Relaxed structures from a DFT study of the Σ59 (553)[1-10] symmetric tilt grain boundary in fcc Rh

They can include metastable forms and reference structures, such as a clean host or a free molecule. Learned potentials proposed many of the starting structures, and made any amorphous part.

One form of the boundary (Rh50), relaxed in r2SCAN:
{"group": "Cmc2_1", "cell": {"a": 2.687, "b": 20.643, "c": 25.283}, "sites": [["Rh", "4a", 0, 0.0208, 0.9716], ["Rh", "4a", 0, 0.0315, 0.3762], ["Rh", "4a", 0, 0.0477, 0.7197], ["Rh", "4a", 0, 0.0716, 0.0674], ["Rh", "4a", 0, 0.1001, 0.628], ["Rh", "4a", 0, 0.1226, 0.1654], ["Rh", "4a", 0, 0.1407, 0.8069], ["Rh", "4a", 0, 0.1498, 0.5292], ["Rh", "4a", 0, 0.1732, 0.2615], ["Rh", "4a", 0, 0.1908, 0.9115], ["Rh", "4a", 0, 0.1989, 0.429], ["Rh", "4a", 0, 0.2418, 0.0088], ["Rh", "4a", 0, 0.2544, 0.3331], ["Rh", "4a", 0, 0.2665, 0.6863], ["Rh", "4a", 0, 0.2919, 0.108], ["Rh", "4a", 0, 0.3178, 0.5882], ["Rh", "4a", 0, 0.3395, 0.2123], ["Rh", "4a", 0, 0.3628, 0.8484], ["Rh", "4a", 0, 0.368, 0.4908], ["Rh", "4a", 0, 0.4091, 0.9521], ["Rh", "4a", 0, 0.4181, 0.3938], ["Rh", "4a", 0, 0.4329, 0.7444], ["Rh", "4a", 0, 0.46, 0.0493], ["Rh", "4a", 0, 0.4706, 0.304], ["Rh", "4a", 0, 0.487, 0.6446]]}

One form of the boundary (Rh48), relaxed in r2SCAN:
{"group": "Cmc2_1", "cell": {"a": 2.687, "b": 20.643, "c": 24.344}, "sites": [["Rh", "4a", 0, 0.0117, 0.4688], ["Rh", "4a", 0, 0.0409, 0.0679], ["Rh", "4a", 0, 0.0628, 0.3686], ["Rh", "4a", 0, 0.0763, 0.7277], ["Rh", "4a", 0, 0.0905, 0.1698], ["Rh", "4a", 0, 0.1181, 0.2694], ["Rh", "4a", 0, 0.1301, 0.6303], ["Rh", "4a", 0, 0.1605, 0.9021], ["Rh", "4a", 0, 0.1825, 0.5311], ["Rh", "4a", 0, 0.2076, 0.01], ["Rh", "4a", 0, 0.2315, 0.7973], ["Rh", "4a", 0, 0.233, 0.4286], ["Rh", "4a", 0, 0.258, 0.1128], ["Rh", "4a", 0, 0.3011, 0.6998], ["Rh", "4a", 0, 0.311, 0.2119], ["Rh", "4a", 0, 0.3293, 0.8506], ["Rh", "4a", 0, 0.3504, 0.5911], ["Rh", "4a", 0, 0.3744, 0.3105], ["Rh", "4a", 0, 0.377, 0.9509], ["Rh", "4a", 0, 0.4, 0.4863], ["Rh", "4a", 0, 0.4296, 0.0498], ["Rh", "4a", 0, 0.4546, 0.3888], ["Rh", "4a", 0, 0.4831, 0.1495], ["Rh", "4a", 0, 0.4927, 0.7865]]}

One form of the boundary (Rh46), relaxed in r2SCAN:
{"group": "Cmc2_1", "cell": {"a": 2.687, "b": 20.643, "c": 23.339}, "sites": [["Rh", "4a", 0, 0.0042, 0.3838], ["Rh", "4a", 0, 0.0378, 0.7779], ["Rh", "4a", 0, 0.0454, 0.9931], ["Rh", "4a", 0, 0.0725, 0.6604], ["Rh", "4a", 0, 0.081, 0.2853], ["Rh", "4a", 0, 0.094, 0.1002], ["Rh", "4a", 0, 0.125, 0.5562], ["Rh", "4a", 0, 0.1503, 0.2015], ["Rh", "4a", 0, 0.1654, 0.8284], ["Rh", "4a", 0, 0.177, 0.4525], ["Rh", "4a", 0, 0.2158, 0.9285], ["Rh", "4a", 0, 0.2226, 0.3372], ["Rh", "4a", 0, 0.2471, 0.7351], ["Rh", "4a", 0, 0.2649, 0.0362], ["Rh", "4a", 0, 0.2946, 0.6193], ["Rh", "4a", 0, 0.3141, 0.1414], ["Rh", "4a", 0, 0.3447, 0.514], ["Rh", "4a", 0, 0.3655, 0.2401], ["Rh", "4a", 0, 0.3821, 0.8708], ["Rh", "4a", 0, 0.3968, 0.4086], ["Rh", "4a", 0, 0.4356, 0.9714], ["Rh", "4a", 0, 0.465, 0.6897], ["Rh", "4a", 0, 0.4857, 0.0769]]}

The cleaved cell (Rh50, net moment 3.7 μB), relaxed in r2SCAN with forces of up to 0.11 eV/Å left:
50
Lattice="2.6874 0 0 1.3437 10.3213 0 0 0 38.2829" pbc="T T F"
Rh 2.016 4.477 6.998
Rh 0.673 2.265 7.446
Rh 2.016 0.034 7.921
Rh 2.016 8.074 8.39
Rh 3.36 5.824 8.81
Rh 2.016 3.516 9.377
Rh 0.673 1.216 9.883
Rh 3.36 9.266 10.337
Rh 2.016 6.989 10.822
Rh 0.673 4.726 11.332
Rh 2.016 2.441 11.815
Rh 0.673 0.164 12.321
Rh 3.36 8.236 12.813
Rh 2.016 5.987 13.306
Rh 0.673 3.686 13.77
Rh 2.016 1.402 14.309
Rh 2.016 9.449 14.814
Rh 3.36 7.215 15.311
Rh 2.016 4.886 15.732
Rh 0.673 2.629 16.258
Rh 2.016 0.329 16.787
Rh 2.016 8.467 17.448
Rh 3.36 6.137 17.631
Rh 2.016 3.769 18.261
Rh 0.673 1.581 18.691
Rh 2.016 5.77 19.762
Rh 3.36 8.066 19.842
Rh 2.016 10.229 20.498
Rh 2.016 2.339 20.881
Rh 0.673 4.512 21.591
Rh 2.016 6.868 22.031
Rh 3.36 9.113 22.478
Rh 0.673 1.069 22.933
Rh 2.016 3.306 23.512
Rh 3.36 5.617 23.989
Rh 2.016 7.897 24.496
Rh 3.36 10.173 24.953
Rh 0.673 2.092 25.464
Rh 2.016 4.368 25.966
Rh 3.36 6.654 26.463
Rh 2.016 8.928 26.952
Rh 2.016 0.86 27.455
Rh 0.673 3.141 27.929
Rh 2.016 5.421 28.392
Rh 3.36 7.714 28.909
Rh 2.016 10.026 29.473
Rh 2.016 1.957 29.885
Rh 0.673 4.235 30.351
Rh 2.016 6.466 30.836
Rh 3.36 8.682 31.285
